Relaxed structures: P-3m1 Ta2C(0001) on R-3m B6P(0001)

4 cells of Ta2C(0001) on 1 of B6P(0001), with [2-1-10] along [11-20]; the film is strained by −3.8% and −3.8% in the plane and +2.8% along its normal. The learned potential PET-MAD placed the film on the substrate, for up to three pairs of terminations. DFT then relaxed up to 6 Å on each side of the interface, with the rest of the substrate held and the rest of the film rigid, and the same atoms of each slab alone.

The interface (60 B, 12 C, 10 P and 24 Ta atoms), relaxed in r2SCAN+rVV10:
106
Lattice="5.9723 0 0 -2.9861 5.1722 0 0 0 46.08" pbc="T T F"
B 0 0.937 6.76
B -2.175 4.709 6.753
B 2.179 4.708 6.757
P 2.985 1.721 6.913
B 2.989 3.469 7.65
B 1.473 0.852 7.655
B 4.499 0.851 7.657
B -0.001 1.648 8.317
B -1.56 4.348 8.31
B 1.56 4.348 8.311
P 0 3.45 8.861
B 2.987 4.093 9.347
B 0.932 0.535 9.35
B 5.039 0.537 9.351
B 2.04 1.177 10.514
B 3.93 1.177 10.514
B 2.985 2.813 10.512
P 0 3.447 11.089
B 2.986 0.114 11.56
B 1.591 2.529 11.56
B 4.381 2.529 11.56
B 1.591 0.919 12.233
B 4.381 0.919 12.233
B 2.986 3.335 12.233
P 0 0 12.747
B 2.986 0.641 13.285
B 2.049 2.265 13.285
B 3.924 2.265 13.285
B -0.938 2.907 14.447
B 0.938 2.907 14.447
B 0 4.531 14.447
P 0 0 14.985
B 0 1.837 15.498
B -1.395 4.253 15.498
B 1.395 4.253 15.498
B -1.395 2.643 16.171
B 1.395 2.643 16.171
B 0 5.059 16.171
P 2.986 1.724 16.684
B 0 2.365 17.223
B -0.937 3.989 17.223
B 0.937 3.989 17.223
B 0 1.083 18.384
B -2.049 4.631 18.384
B 2.049 4.631 18.384
P 2.986 1.724 18.923
B 1.395 0.805 19.436
B 4.577 0.805 19.436
B 2.986 3.562 19.436
B 0 1.611 20.109
B -1.591 4.367 20.109
B 1.591 4.367 20.109
P 0 3.448 20.574
B 0.939 0.542 21.174
B 5.033 0.542 21.175
B 2.986 4.088 21.174
B 2.067 1.194 22.334
B 3.903 1.195 22.336
B 2.986 2.786 22.334
P -0.002 3.45 22.781
B 2.984 0.089 23.37
B 1.569 2.543 23.367
B 4.402 2.544 23.37
B 1.597 0.923 24.165
B 4.369 0.926 24.174
B 2.985 3.329 24.165
P 5.969 0.002 24.552
B 2.984 0.098 25.046
B 1.595 2.528 25.04
B 4.393 2.538 25.046
Ta 1.49 0.868 26.692
Ta 4.463 0.872 26.697
Ta 2.98 3.448 26.692
Ta -0.01 3.454 26.661
C -0.004 1.734 27.988
C 2.982 1.727 28.003
C -1.492 4.31 27.989
C 1.483 4.309 27.988
Ta -0.001 0.001 29.261
Ta 2.984 0.003 29.258
Ta 1.494 2.586 29.258
Ta 4.476 2.587 29.258
Ta 1.495 0.862 31.723
Ta 4.481 0.862 31.723
Ta 0.002 3.448 31.723
Ta 2.988 3.448 31.723
C 0.002 1.723 33.021
C 2.988 1.723 33.021
C -1.491 4.309 33.021
C 1.495 4.309 33.021
Ta -1.491 2.585 34.318
Ta 1.495 2.585 34.318
Ta -2.984 5.171 34.318
Ta 0.002 5.171 34.318
Ta 1.499 0.866 36.779
Ta 4.485 0.866 36.779
Ta 0.006 3.452 36.779
Ta 2.992 3.452 36.779
C 0.006 1.728 38.088
C 2.992 1.728 38.088
C -1.487 4.314 38.088
C 1.499 4.314 38.088
Ta 0.003 0.005 39.392
Ta 2.989 0.005 39.392
Ta -1.49 2.591 39.392
Ta 1.496 2.591 39.392

The strained slab of P-3m1 Ta2C(0001) alone (12 C and 24 Ta atoms), relaxed in r2SCAN+rVV10:
36
Lattice="5.9723 0 0 -2.9861 5.1722 0 0 0 25.92" pbc="T T F"
Ta 1.49 0.869 6.643
Ta 4.476 0.869 6.643
Ta -0.003 3.455 6.643
Ta 2.983 3.455 6.643
C -0.003 1.731 7.908
C 2.983 1.731 7.908
C -1.496 4.317 7.908
C 1.49 4.317 7.908
Ta 2.98 0.008 9.184
Ta 5.966 0.008 9.184
Ta 1.487 2.594 9.184
Ta 4.473 2.594 9.184
Ta 1.492 0.869 11.662
Ta 4.478 0.869 11.662
Ta -0.001 3.455 11.662
Ta 2.985 3.455 11.662
C -0.001 1.731 12.96
C 2.985 1.731 12.96
C -1.494 4.317 12.96
C 1.492 4.317 12.96
Ta -0.001 0.006 14.257
Ta 2.985 0.006 14.257
Ta -1.494 2.593 14.257
Ta 1.492 2.593 14.257
Ta 1.496 0.873 16.718
Ta 4.482 0.873 16.718
Ta 0.003 3.459 16.718
Ta 2.989 3.459 16.718
C 0.003 1.736 18.027
C 2.989 1.736 18.027
C -1.49 4.322 18.027
C 1.496 4.322 18.027
Ta 0 0.012 19.331
Ta 2.986 0.012 19.331
Ta -1.493 2.598 19.331
Ta 1.493 2.598 19.331
